Relaxed structures from a DFT study of these cases:
- MoO2Cl2 adsorbed on a full inhibitor layer of butanethiol (bound by BuSH + OH* → C4H9S* + H2O; 4.1 per nm²) on amorphous MoO3 with 4.1 OH per nm² (a model of molybdenum's native oxide)
- the reaction [C4H9S]* + MoO2Cl2 → Cl* + [C4H9S]MoO2Cl at a full inhibitor layer of butanethiol (bound by BuSH + OH* → C4H9S* + H2O; 4.1 per nm²) on amorphous MoO3 with 4.1 OH per nm² (a model of molybdenum's native oxide)
- MoO2Cl2 adsorbed on a full inhibitor layer of butanethiol (bound by BuSH + OH* → C4H9S* + H2O; 4.1 per nm²), less one molecule per cell, on amorphous MoO3 with 4.1 OH per nm² (a model of molybdenum's native oxide)
- the reaction O-H* + MoO2Cl2 → O-MoO2Cl* + HCl at a full inhibitor layer of butanethiol (bound by BuSH + OH* → C4H9S* + H2O; 4.1 per nm²), less one molecule per cell, on amorphous MoO3 with 4.1 OH per nm² (a model of molybdenum's native oxide)
- the reaction [C4H9S]* + MoO2Cl2 → Cl* + [C4H9S]MoO2Cl at a full inhibitor layer of butanethiol (bound by BuSH + OH* → C4H9S* + H2O; 4.1 per nm²), less one molecule per cell, on amorphous MoO3 with 4.1 OH per nm² (a model of molybdenum's native oxide)

They can include metastable forms and reference structures, such as a clean host or a free molecule. Learned potentials proposed many of the starting structures, and made any amorphous part.

A slab (C24Cl2H54Mo25O71S6), relaxed in r2SCAN+rVV10 with the first 43 atoms held:
182
Lattice="13 0 0 -6.5 11.2583 0 0 0 30" pbc="T T F"
O -2.151 4.494 6
O -0.95 9.185 7.229
O 8.567 1.091 7.396
Mo -2.117 4.834 7.626
O -1.539 6.527 7.747
O 6.435 5.624 7.984
O 9.152 5.327 8.115
O -0.499 4.087 8.322
O 10.257 3.019 8.43
O 5.813 8.746 8.506
O 2.169 2.164 8.592
O 3.189 4.625 8.637
Mo -1.074 8.255 8.609
O 0.763 7.199 8.722
Mo 8.963 1.84 8.828
O 2.924 8.847 8.979
O 7.749 3.328 9.081
Mo 7.602 5.463 9.164
O -2.623 8.65 9.317
O 4.824 2.537 9.488
Mo 2.947 3.269 9.6
O 0.022 9.267 9.84
O 9.829 0.616 9.915
O -0.38 1.605 9.937
O 7.693 7.056 9.885
Mo 1.635 8.255 9.87
Mo -0.291 3.282 9.985
O -5.095 9.765 10.029
O 7.378 1.193 10.089
Mo 6.277 8.704 10.109
O -2.503 11.09 10.23
Mo 6.331 2.698 10.397
O 1.331 3.843 10.587
O 6.424 4.612 10.554
O -1.199 6.78 10.633
O 5.244 7.024 10.683
O 5.21 9.742 10.908
Mo -3.538 9.984 10.949
O 9.081 5.018 10.977
O -1.529 3.874 11.064
O 2.178 7.141 11.236
O 3.85 4.557 11.278
O 2.118 9.838 11.312
O 3.027 2.059 11.501
Mo 8.986 0.253 11.614
O 9.065 2.473 11.724
Mo 4.884 5.774 11.892
O -2.619 8.668 12.013
O 5.961 2.459 12.054
Mo -1.494 7.253 12.249
Mo 9.676 4.054 12.288
O 7.558 8.311 12.329
O -4.092 10.889 12.355
O 10.299 0.226 12.647
O 7.489 0.512 12.815
O 0.15 7.723 12.797
O 0.767 1.933 12.924
O 6.169 5.169 13.013
O -2.175 5.81 12.979
O 3.88 6.617 13.115
Mo 2.704 1.656 13.164
Mo 1.893 6.881 13.225
O 11.107 3.133 13.519
O 8.616 4.416 13.633
O 1.361 5.33 13.619
O 4.533 0.834 13.654
Mo 6.268 1.225 13.97
O 3.143 3.073 13.954
Mo 7.334 8.453 14.038
Mo -0.559 2.166 14.18
O 5.81 9.353 14.22
O 6.611 2.912 14.588
O 2.024 7.784 14.649
O -1.804 8.184 14.647
O 7.183 6.798 14.698
Mo 6.793 4.835 14.834
O 11.794 0.646 14.857
O 1.929 0.687 14.906
O -4.296 9.143 14.96
O 3.005 10.436 15.175
O 6.628 0.343 15.355
O 0.113 3.024 15.464
O 5.32 4.986 15.595
Mo 4.582 10.199 15.678
H 3.109 5.382 15.774
S 4.579 7.928 16.211
Mo -2.495 8.356 16.205
O 7.888 4.82 16.284
H 2.467 3.037 16.421
O -3.372 6.741 16.431
O 6.562 10.356 16.5
Mo -4.847 11.133 16.502
S -2.328 10.87 16.566
H 1.669 5.36 16.748
H 7.263 2.342 16.763
C 2.743 5.155 16.776
H 4.077 3.474 17.002
H 2.345 7.812 17.028
S 9.586 2.678 17.088
C 3.009 3.697 17.093
S -1.198 4.956 17.058
Mo 9.538 5.016 17.327
C 3.314 7.544 17.447
O -1.209 8.148 17.368
C 7.917 2.114 17.604
H 8.021 1.027 17.662
O 1.474 1.096 17.651
C 3.409 6.066 17.793
H 7.626 7.1 17.819
S 3.893 10.901 17.773
H -0.724 2.81 17.869
H 4.463 5.782 17.899
H 6.516 8.447 17.888
S -4.219 9.186 17.992
H 2.71 3.45 18.118
H 0.611 3.939 18.097
H -0.645 11.238 18.154
C -0.46 3.804 18.251
C 7.418 8.036 18.339
H 3.501 8.205 18.304
C -1.712 11.05 18.292
O 0.697 6.603 18.501
H 12.513 0.31 18.636
O 0.842 9.363 18.597
H 4.274 1.847 18.708
H 7.236 3.769 18.806
H 2.952 5.914 18.778
H -1.832 10.084 18.776
C 7.367 2.687 18.896
H 6.358 2.28 19.02
O 9.155 5.179 18.95
H 5.659 9.881 19.001
C 5.238 10.887 18.991
C 4.124 0.854 19.14
H 3.046 0.693 19.169
Mo 0.056 7.992 19.198
C -0.839 3.961 19.709
H 6.279 5.912 19.659
H 5.182 7.277 19.707
C 7.265 7.812 19.838
H 9.244 2.635 19.917
H -1.863 3.611 19.869
H -0.824 5.014 20
C 8.204 2.366 20.125
C 6.102 6.877 20.149
H 0.218 2.15 20.215
H 8.19 7.394 20.243
Cl -2.023 7.851 20.233
H 10.803 1.029 20.332
H 8.194 1.282 20.292
H 7.113 8.774 20.342
H 2.838 10.249 20.316
C 11.23 0.021 20.37
H 1.129 3.618 20.493
C 4.655 0.803 20.572
H 5.746 0.893 20.58
C 0.131 3.177 20.59
H 12.106 0.084 21.028
H 4.255 2.888 21.02
H 4.152 9.299 20.972
C 3.72 10.308 20.963
H -2.072 11.078 20.998
H 7.808 4.188 21.208
Cl 1.097 7.856 21.243
C 4.03 1.898 21.427
C 7.731 3.11 21.364
H 2.943 1.795 21.452
H 6.689 2.879 21.597
C 5.906 6.674 21.644
H 5.087 5.982 21.848
C -0.298 3.171 22.05
H 6.81 6.271 22.107
H 5.675 7.619 22.141
H -1.277 2.697 22.168
H 8.332 2.857 22.24
H 9.344 0.439 22.375
H -0.375 4.19 22.435
C 3.304 10.706 22.372
H 4.395 1.865 22.455
H 0.413 2.629 22.675
H 2.583 10.002 22.787
H 4.168 10.742 23.041

A slab (C24Cl2H54Mo25O71S6), relaxed in r2SCAN+rVV10 with the first 43 atoms held:
182
Lattice="13 0 0 -6.5 11.2583 0 0 0 30" pbc="T T F"
O -2.151 4.494 6
O -0.95 9.185 7.229
O 8.567 1.091 7.396
Mo -2.117 4.834 7.626
O -1.539 6.527 7.747
O 6.435 5.624 7.984
O 9.152 5.327 8.115
O -0.499 4.087 8.322
O 10.257 3.019 8.43
O 5.813 8.746 8.506
O 2.169 2.164 8.592
O 3.189 4.625 8.637
Mo -1.074 8.255 8.609
O 0.763 7.199 8.722
Mo 8.963 1.84 8.828
O 2.924 8.847 8.979
O 7.749 3.328 9.081
Mo 7.602 5.463 9.164
O -2.623 8.65 9.317
O 4.824 2.537 9.488
Mo 2.947 3.269 9.6
O 0.022 9.267 9.84
O 9.829 0.616 9.915
O -0.38 1.605 9.937
O 7.693 7.056 9.885
Mo 1.635 8.255 9.87
Mo -0.291 3.282 9.985
O -5.095 9.765 10.029
O 7.378 1.193 10.089
Mo 6.277 8.704 10.109
O -2.503 11.09 10.23
Mo 6.331 2.698 10.397
O 1.331 3.843 10.587
O 6.424 4.612 10.554
O -1.199 6.78 10.633
O 5.244 7.024 10.683
O 5.21 9.742 10.908
Mo -3.538 9.984 10.949
O 9.081 5.018 10.977
O -1.529 3.874 11.064
O 2.178 7.141 11.236
O 3.85 4.557 11.278
O 2.118 9.838 11.312
O 3.025 2.059 11.5
Mo 8.979 0.255 11.612
O 9.061 2.473 11.723
Mo 4.883 5.775 11.892
O -2.618 8.668 12.012
O 5.96 2.459 12.053
Mo -1.494 7.252 12.249
Mo 9.675 4.053 12.288
O 7.56 8.311 12.328
O -4.093 10.889 12.354
O 10.292 0.229 12.645
O 7.484 0.51 12.814
O 0.15 7.722 12.799
O 0.765 1.938 12.925
O 6.167 5.172 13.013
O -2.177 5.81 12.978
O 3.878 6.617 13.116
Mo 2.703 1.658 13.164
Mo 1.891 6.879 13.226
O 11.103 3.134 13.518
O 8.614 4.417 13.632
O 1.359 5.326 13.615
O 4.529 0.835 13.655
Mo 6.265 1.225 13.969
O 3.144 3.076 13.952
Mo 7.336 8.453 14.038
Mo -0.563 2.166 14.18
O 5.812 9.35 14.221
O 6.61 2.912 14.586
O -1.807 8.183 14.647
O 7.186 6.799 14.698
O 2.022 7.775 14.653
Mo 6.794 4.834 14.834
O 11.791 0.645 14.851
O 1.929 0.69 14.904
O -4.296 9.146 14.963
O 3.005 10.429 15.168
O 6.626 0.343 15.354
O 0.106 3.021 15.468
O 5.322 4.986 15.595
Mo 4.581 10.197 15.677
H 3.111 5.385 15.776
S 4.582 7.927 16.211
Mo -2.499 8.358 16.204
O 7.889 4.82 16.284
H 2.471 3.039 16.416
O -3.376 6.745 16.435
O 6.558 10.364 16.5
Mo -4.847 11.136 16.501
S -2.329 10.872 16.567
H 1.669 5.362 16.746
H 7.27 2.328 16.756
C 2.743 5.157 16.776
H 4.076 3.476 17.013
H 2.348 7.814 17.029
S 9.586 2.682 17.104
C 3.007 3.699 17.094
S -1.202 4.958 17.063
Mo 9.533 5.021 17.332
C 3.317 7.545 17.449
O -1.212 8.149 17.367
C 7.914 2.117 17.609
H 8.022 1.032 17.686
O 1.478 1.099 17.65
C 3.409 6.067 17.795
H 7.622 7.105 17.834
S 3.887 10.902 17.768
H -0.726 2.815 17.879
H 4.462 5.781 17.904
H 6.513 8.455 17.892
S -4.221 9.191 17.994
H 2.699 3.451 18.115
H 0.61 3.945 18.099
H 5.85 0.004 18.152
C -0.461 3.81 18.257
C 7.414 8.046 18.347
H 3.504 8.206 18.305
C -1.712 11.053 18.293
O 0.696 6.605 18.497
H 12.498 0.344 18.626
O 0.844 9.367 18.581
H 4.227 1.835 18.728
H 7.212 3.787 18.778
H 2.949 5.916 18.779
H -1.811 10.081 18.769
C 7.343 2.707 18.884
H 6.332 2.3 18.997
O 9.147 5.188 18.954
H 5.665 9.914 19.006
C 5.232 10.914 18.986
H 3.032 0.645 19.189
C 4.105 0.835 19.152
Mo 0.057 7.999 19.188
C -0.834 3.97 19.716
H 6.276 5.928 19.678
H 5.176 7.291 19.706
C 7.257 7.831 19.846
H 9.202 2.676 19.94
H -1.859 3.623 19.88
H -0.815 5.024 20.006
C 8.16 2.402 20.131
H 0.221 2.157 20.218
C 6.093 6.897 20.158
Cl -2.019 7.858 20.232
H 10.775 1.056 20.312
H 8.153 1.319 20.307
H 8.182 7.416 20.257
H 7.102 8.796 20.344
H 2.836 10.259 20.312
C 11.215 0.054 20.36
H 1.137 3.623 20.492
C 4.648 0.786 20.58
H 5.735 0.921 20.583
C 0.138 3.184 20.593
H 12.088 0.135 21.02
H 4.161 9.331 20.978
C 3.716 10.334 20.96
H -2.036 11.047 20.994
H 4.162 2.846 21.06
H 7.742 4.23 21.194
Cl 1.101 7.873 21.233
C 7.659 3.153 21.354
H 2.903 1.69 21.488
C 3.985 1.842 21.455
H 6.611 2.926 21.562
C 5.886 6.705 21.653
H 5.069 6.01 21.855
C -0.285 3.179 22.055
H 6.788 6.313 22.128
H 5.643 7.654 22.14
H -1.263 2.706 22.178
H 8.237 2.903 22.246
H 9.318 0.465 22.359
H -0.359 4.198 22.441
C 3.293 10.738 22.365
H 4.36 1.812 22.479
H 0.43 2.637 22.677
H 2.582 10.028 22.785
H 4.155 10.793 23.034

A slab (C24Cl2H54Mo25O71S6), relaxed in r2SCAN+rVV10 with the first 43 atoms held:
182
Lattice="13 0 0 -6.5 11.2583 0 0 0 30" pbc="T T F"
O -2.151 4.494 6
O -0.95 9.185 7.229
O 8.567 1.091 7.396
Mo -2.117 4.834 7.626
O -1.539 6.527 7.747
O 6.435 5.624 7.984
O 9.152 5.327 8.115
O -0.499 4.087 8.322
O 10.257 3.019 8.43
O 5.813 8.746 8.506
O 2.169 2.164 8.592
O 3.189 4.625 8.637
Mo -1.074 8.255 8.609
O 0.763 7.199 8.722
Mo 8.963 1.84 8.828
O 2.924 8.847 8.979
O 7.749 3.328 9.081
Mo 7.602 5.463 9.164
O -2.623 8.65 9.317
O 4.824 2.537 9.488
Mo 2.947 3.269 9.6
O 0.022 9.267 9.84
O 9.829 0.616 9.915
O -0.38 1.605 9.937
O 7.693 7.056 9.885
Mo 1.635 8.255 9.87
Mo -0.291 3.282 9.985
O -5.095 9.765 10.029
O 7.378 1.193 10.089
Mo 6.277 8.704 10.109
O -2.503 11.09 10.23
Mo 6.331 2.698 10.397
O 1.331 3.843 10.587
O 6.424 4.612 10.554
O -1.199 6.78 10.633
O 5.244 7.024 10.683
O 5.21 9.742 10.908
Mo -3.538 9.984 10.949
O 9.081 5.018 10.977
O -1.529 3.874 11.064
O 2.178 7.141 11.236
O 3.85 4.557 11.278
O 2.118 9.838 11.312
O 3.041 2.068 11.512
Mo 9.004 0.252 11.624
O 9.063 2.466 11.74
Mo 4.89 5.773 11.891
O -2.715 8.589 11.945
O 5.965 2.458 12.056
Mo 9.663 4.06 12.303
Mo -1.51 7.239 12.254
O 7.326 8.289 12.377
O -4.08 10.875 12.372
O 10.294 0.211 12.688
O 7.49 0.502 12.804
O 0.142 7.755 12.754
O 0.767 1.867 12.91
O 6.143 5.139 13.044
O -2.13 5.754 12.96
O 3.919 6.668 13.097
Mo 2.699 1.627 13.157
Mo 1.961 7.143 13.222
O 11.101 3.097 13.515
O 4.544 0.828 13.65
O 8.607 4.439 13.64
Mo 6.277 1.22 13.959
O 3.088 3.025 14.008
O 1.488 5.74 14.036
Mo 7.153 8.437 14.092
Mo -0.533 2.18 14.181
O 2.219 8.395 14.329
O -1.903 8.122 14.381
O 5.648 9.347 14.389
O 6.606 2.902 14.601
O 6.997 6.793 14.799
O 1.948 0.625 14.927
Mo 6.684 4.818 14.887
O -4.421 9.116 14.903
O 11.895 0.702 14.997
O 6.641 0.33 15.342
O 0.211 3.129 15.355
O 3.066 10.791 15.529
O 5.202 4.896 15.645
Mo 4.621 10.315 15.914
Mo -2.422 8.268 16.019
O 7.81 4.801 16.311
H 3.161 5.781 16.33
O -3.304 6.624 16.275
S -2.252 10.736 16.43
Mo -4.758 11.044 16.5
S 4.236 8.126 16.611
H 1.865 8.307 16.586
O 6.633 10.272 16.584
H 1.53 5.328 16.682
S 9.665 2.678 16.835
H 7.327 2.277 16.87
S -1.122 4.985 17.041
O -1.043 8.037 16.965
Mo 9.575 4.974 17.209
C 2.488 5.55 17.158
H 3.011 3.444 17.259
C 2.585 8.11 17.384
H 8.266 0.925 17.499
H 7.712 6.987 17.515
C 8.123 2.007 17.567
O 1.66 1.003 17.669
H 0.59 3.551 17.747
H 6.636 8.346 17.71
H -0.986 2.765 17.83
C 3.036 4.334 17.891
S -4.097 9.014 17.929
H -0.434 10.846 17.903
C -0.435 3.676 18.093
C 2.352 6.772 18.07
C 7.515 7.864 18.131
H 2.552 8.949 18.088
C -1.508 10.823 18.111
S 4.235 11.142 18.072
H 4.076 4.508 18.189
H 4.894 1.689 18.465
H 1.339 6.805 18.496
H -1.731 9.891 18.627
H 2.469 4.117 18.804
H 3.44 0.827 18.9
C 4.529 0.76 18.918
O 9.233 5.093 18.85
H 3.043 6.683 18.916
C 7.782 2.442 18.98
H 7.564 3.513 18.999
H 5.408 9.324 18.997
H 6.407 10.784 19.005
H 6.349 5.601 19.057
H 6.845 1.944 19.236
H 5.233 6.934 19.206
C 5.412 10.395 19.225
C -0.496 3.927 19.586
C 7.281 7.465 19.58
H 9.808 2.447 19.7
C 6.117 6.481 19.669
H 0.045 4.847 19.832
H -1.534 4.077 19.904
O 0.699 9.302 19.934
H -0.329 1.825 19.966
C 8.823 2.112 20.041
H 8.183 7.01 19.999
H 8.89 1.024 20.149
H 1.183 2.679 20.096
H 7.067 8.354 20.184
C 0.119 2.751 20.341
Cl -1.793 7.296 20.304
H 6.05 0.476 20.445
C 4.972 0.656 20.377
H 2.969 10.02 20.422
H 5.089 2.788 20.748
C 5.007 10.635 20.674
H 11.308 0.44 20.842
H -2.008 11.036 20.825
H 4.031 8.75 20.998
H 3.517 2.081 21.115
H 4.943 5.378 21.124
C 5.799 6.056 21.094
Mo 0.063 8.268 21.095
C 3.799 9.817 21.106
C 4.595 1.905 21.162
H 8.479 3.844 21.285
H 5.867 10.382 21.306
C 8.495 2.756 21.38
H 6.648 5.543 21.552
H 7.516 2.436 21.745
Cl 1.606 6.747 21.719
H 5.561 6.922 21.719
C -0.076 2.857 21.846
H 9.234 2.498 22.141
H -1.139 2.888 22.1
H 4.878 1.822 22.212
H 0.383 3.768 22.237
H 0.369 2.008 22.37
O -0.333 9.217 22.42
C 3.382 10.126 22.536
H 3.096 11.175 22.639
H 2.533 9.52 22.859
H 4.202 9.935 23.233

A slab (C24H54Mo24O69S6), relaxed in r2SCAN+rVV10 with the first 43 atoms held:
177
Lattice="13 0 0 -6.5 11.2583 0 0 0 30" pbc="T T F"
O -2.151 4.494 6
O -0.95 9.185 7.229
O 8.567 1.091 7.396
Mo -2.117 4.834 7.626
O -1.539 6.527 7.747
O 6.435 5.624 7.984
O 9.152 5.327 8.115
O -0.499 4.087 8.322
O 10.257 3.019 8.43
O 5.813 8.746 8.506
O 2.169 2.164 8.592
O 3.189 4.625 8.637
Mo -1.074 8.255 8.609
O 0.763 7.199 8.722
Mo 8.963 1.84 8.828
O 2.924 8.847 8.979
O 7.749 3.328 9.081
Mo 7.602 5.463 9.164
O -2.623 8.65 9.317
O 4.824 2.537 9.488
Mo 2.947 3.269 9.6
O 0.022 9.267 9.84
O 9.829 0.616 9.915
O -0.38 1.605 9.937
O 7.693 7.056 9.885
Mo 1.635 8.255 9.87
Mo -0.291 3.282 9.985
O -5.095 9.765 10.029
O 7.378 1.193 10.089
Mo 6.277 8.704 10.109
O -2.503 11.09 10.23
Mo 6.331 2.698 10.397
O 1.331 3.843 10.587
O 6.424 4.612 10.554
O -1.199 6.78 10.633
O 5.244 7.024 10.683
O 5.21 9.742 10.908
Mo -3.538 9.984 10.949
O 9.081 5.018 10.977
O -1.529 3.874 11.064
O 2.178 7.141 11.236
O 3.85 4.557 11.278
O 2.118 9.838 11.312
O 3.04 2.068 11.52
Mo 9.007 0.252 11.625
O 9.066 2.465 11.743
Mo 4.89 5.774 11.89
O -2.718 8.586 11.94
O 5.966 2.457 12.056
Mo 9.663 4.062 12.304
Mo -1.511 7.238 12.254
O 7.324 8.29 12.376
O -4.08 10.873 12.374
O 10.297 0.208 12.688
O 7.492 0.502 12.804
O 0.142 7.75 12.755
O 0.768 1.864 12.921
O 6.148 5.142 13.038
O -2.13 5.753 12.958
O 3.92 6.668 13.097
Mo 2.7 1.623 13.165
Mo 1.958 7.13 13.223
O 11.106 3.101 13.521
O 8.606 4.438 13.641
O 4.547 0.82 13.651
Mo 6.278 1.22 13.957
O 3.095 3.018 14.017
O 1.488 5.717 14.018
Mo 7.152 8.438 14.091
Mo -0.531 2.185 14.191
O 2.209 8.369 14.346
O -1.909 8.125 14.369
O 5.65 9.356 14.39
O 6.598 2.904 14.6
O 6.987 6.796 14.797
O 1.954 0.621 14.94
Mo 6.67 4.818 14.882
O -4.424 9.115 14.905
O 11.893 0.711 15.011
O 6.646 0.334 15.341
O 0.216 3.133 15.364
O 3.064 10.785 15.485
O 5.184 4.9 15.629
Mo 4.613 10.315 15.9
Mo -2.428 8.265 16.008
O 7.788 4.807 16.312
H 3.143 5.751 16.34
O -3.32 6.625 16.253
S -2.241 10.726 16.437
Mo -4.758 11.045 16.517
S 4.241 8.122 16.602
H 1.865 8.256 16.618
O 6.625 10.289 16.603
H 1.507 5.345 16.729
S 9.633 2.684 16.842
H 7.286 2.32 16.852
O -1.049 8.012 16.947
S -1.145 4.974 17.032
H 2.959 3.414 17.23
Mo 9.554 4.986 17.202
C 2.483 5.532 17.183
C 2.604 8.081 17.403
H 8.197 0.953 17.489
H 7.708 6.994 17.529
C 8.072 2.037 17.555
O 1.679 1.004 17.687
H 6.641 8.359 17.731
H -1.023 2.758 17.82
H 0.551 3.551 17.802
C 3.011 4.288 17.884
S -4.088 9.017 17.928
H -0.407 10.894 17.877
C -0.487 3.671 18.109
C 2.407 6.748 18.108
C 7.522 7.874 18.145
H 2.572 8.931 18.095
C -1.471 10.792 18.109
S 4.178 11.122 18.057
H 4.058 4.432 18.173
H 4.789 1.636 18.52
H 1.429 6.787 18.605
H -1.624 9.83 18.595
H 2.45 4.06 18.797
O 9.218 5.116 18.843
H 3.155 6.653 18.904
H 5.269 9.238 18.949
H 3.426 0.657 18.995
C 4.516 0.673 18.966
C 7.726 2.48 18.964
H 7.551 3.558 18.983
H 6.424 5.583 19.126
H 6.28 10.68 19.115
H 6.765 2.021 19.207
H 5.275 6.892 19.22
C 5.267 10.294 19.241
C -0.612 3.913 19.6
C 7.305 7.483 19.598
H 9.742 2.418 19.706
C 6.165 6.476 19.706
H -1.656 4.106 19.868
H -0.044 4.806 19.883
H -0.628 1.81 19.995
C 8.744 2.109 20.034
H 8.22 7.055 20.015
H 8.782 1.019 20.131
H 0.956 2.531 20.123
H 7.075 8.376 20.192
H 2.707 9.979 20.221
H 6.122 0.469 20.415
C 5.031 0.575 20.4
C -0.099 2.696 20.365
C 4.753 10.457 20.667
H 5.03 2.707 20.797
H 3.656 8.611 20.767
H 11.096 0.258 20.895
C 3.474 9.678 20.944
H -1.866 10.919 20.854
C 5.842 6.092 21.142
C 4.611 1.789 21.218
H 3.524 1.897 21.217
H 5.009 5.387 21.187
H 8.455 3.837 21.298
H 5.542 10.112 21.347
C 8.421 2.747 21.377
H 6.702 5.626 21.627
H 7.422 2.468 21.72
H 5.567 6.972 21.731
C -0.289 2.823 21.869
H 9.133 2.444 22.148
H -1.344 2.967 22.118
H 4.943 1.715 22.255
H 0.261 3.681 22.264
H 0.058 1.932 22.394
C 2.959 9.898 22.358
H 2.036 9.345 22.54
H 2.756 10.957 22.533
H 3.694 9.578 23.1

A slab (C24H54Mo24O69S6), relaxed in r2SCAN+rVV10 with the first 43 atoms held:
177
Lattice="13 0 0 -6.5 11.2583 0 0 0 30" pbc="T T F"
O -2.151 4.494 6
O -0.95 9.185 7.229
O 8.567 1.091 7.396
Mo -2.117 4.834 7.626
O -1.539 6.527 7.747
O 6.435 5.624 7.984
O 9.152 5.327 8.115
O -0.499 4.087 8.322
O 10.257 3.019 8.43
O 5.813 8.746 8.506
O 2.169 2.164 8.592
O 3.189 4.625 8.637
Mo -1.074 8.255 8.609
O 0.763 7.199 8.722
Mo 8.963 1.84 8.828
O 2.924 8.847 8.979
O 7.749 3.328 9.081
Mo 7.602 5.463 9.164
O -2.623 8.65 9.317
O 4.824 2.537 9.488
Mo 2.947 3.269 9.6
O 0.022 9.267 9.84
O 9.829 0.616 9.915
O -0.38 1.605 9.937
O 7.693 7.056 9.885
Mo 1.635 8.255 9.87
Mo -0.291 3.282 9.985
O -5.095 9.765 10.029
O 7.378 1.193 10.089
Mo 6.277 8.704 10.109
O -2.503 11.09 10.23
Mo 6.331 2.698 10.397
O 1.331 3.843 10.587
O 6.424 4.612 10.554
O -1.199 6.78 10.633
O 5.244 7.024 10.683
O 5.21 9.742 10.908
Mo -3.538 9.984 10.949
O 9.081 5.018 10.977
O -1.529 3.874 11.064
O 2.178 7.141 11.236
O 3.85 4.557 11.278
O 2.118 9.838 11.312
O 3.041 2.067 11.52
Mo 9.008 0.252 11.624
O 9.066 2.464 11.742
Mo 4.888 5.775 11.89
O -2.72 8.584 11.937
O 5.966 2.456 12.056
Mo 9.663 4.06 12.304
Mo -1.512 7.238 12.254
O 7.321 8.294 12.382
O -4.079 10.872 12.375
O 10.299 0.207 12.687
O 7.493 0.501 12.803
O 0.141 7.752 12.756
O 0.772 1.862 12.925
O 6.145 5.141 13.041
O -2.129 5.752 12.958
O 3.92 6.671 13.097
Mo 2.701 1.62 13.164
Mo 1.959 7.142 13.223
O 11.107 3.103 13.52
O 4.549 0.813 13.647
O 8.606 4.436 13.641
Mo 6.277 1.217 13.955
O 3.101 3.015 14.015
O 1.493 5.736 14.035
Mo 7.151 8.438 14.098
Mo -0.528 2.19 14.192
O 2.215 8.391 14.333
O -1.918 8.123 14.362
O 5.657 9.364 14.406
O 6.592 2.904 14.599
O 6.979 6.796 14.801
O 1.965 0.619 14.949
Mo 6.66 4.816 14.886
O -4.425 9.112 14.914
O 11.898 0.719 15.017
O 6.648 0.332 15.34
O 0.22 3.142 15.362
O 3.074 10.802 15.49
O 5.173 4.899 15.632
Mo 4.618 10.325 15.914
Mo -2.436 8.259 16.001
O -3.33 6.62 16.249
O 7.779 4.805 16.315
H 3.148 5.753 16.361
S -2.23 10.716 16.448
Mo -4.746 11.052 16.531
S 4.238 8.129 16.603
H 1.861 8.254 16.615
O 6.627 10.317 16.624
H 1.508 5.354 16.745
H 7.279 2.304 16.832
S 9.622 2.683 16.853
O -1.055 7.993 16.935
S -1.154 4.971 17.032
Mo 9.547 4.986 17.207
C 2.484 5.54 17.202
H 2.959 3.422 17.267
C 2.6 8.089 17.404
H 8.19 0.952 17.501
H 7.694 7.002 17.537
C 8.054 2.036 17.55
O 1.715 1.012 17.699
H 6.638 8.376 17.744
H -1.017 2.753 17.813
H 0.55 3.56 17.801
C 3.005 4.3 17.914
S -4.084 9.017 17.932
H -0.392 10.943 17.873
C -0.489 3.67 18.107
C 2.408 6.762 18.119
H 2.563 8.946 18.087
C -1.443 10.756 18.115
S 4.162 11.121 18.07
H 4.049 4.447 18.212
C 7.517 7.884 18.154
H -1.52 9.761 18.549
H 4.655 1.551 18.643
H 1.433 6.801 18.622
H 2.435 4.079 18.823
O 9.209 5.121 18.847
C 7.683 2.494 18.948
H 3.161 6.675 18.912
C 4.491 0.546 19.049
H 7.513 3.573 18.954
H 5.23 9.228 18.97
H 3.41 0.427 19.131
H 6.254 10.66 19.142
H 6.714 2.042 19.18
H 6.436 5.586 19.151
H 5.279 6.889 19.221
C 5.235 10.285 19.262
C -0.617 3.906 19.599
C 7.303 7.495 19.608
H 9.689 2.43 19.715
C 6.167 6.484 19.718
H -1.663 4.086 19.867
H -0.059 4.805 19.883
H -0.614 1.803 20.001
C 8.686 2.129 20.035
H 8.221 7.069 20.024
H 8.717 1.039 20.144
H 0.967 2.536 20.11
H 7.071 8.387 20.2
H 2.659 10.003 20.222
C 5.093 0.423 20.448
H 6.188 0.431 20.4
C -0.087 2.694 20.362
C 4.711 10.452 20.683
H 3.59 8.621 20.761
H 11.066 0.256 20.911
C 3.418 9.688 20.946
H -1.684 10.707 20.864
H 4.894 2.517 20.974
H 5.016 5.392 21.201
C 5.834 6.114 21.156
H 8.395 3.872 21.276
H 3.512 1.527 21.434
C 4.602 1.538 21.362
C 8.353 2.784 21.367
H 5.489 10.095 21.369
H 7.349 2.514 21.703
H 6.698 5.673 21.659
H 5.533 6.996 21.728
C -0.263 2.827 21.867
H 9.056 2.486 22.148
H -1.317 2.955 22.127
H 0.278 3.695 22.25
H 5.007 1.442 22.371
H 0.107 1.945 22.393
C 2.895 9.899 22.358
H 1.975 9.339 22.532
H 2.682 10.956 22.539
H 3.628 9.578 23.103
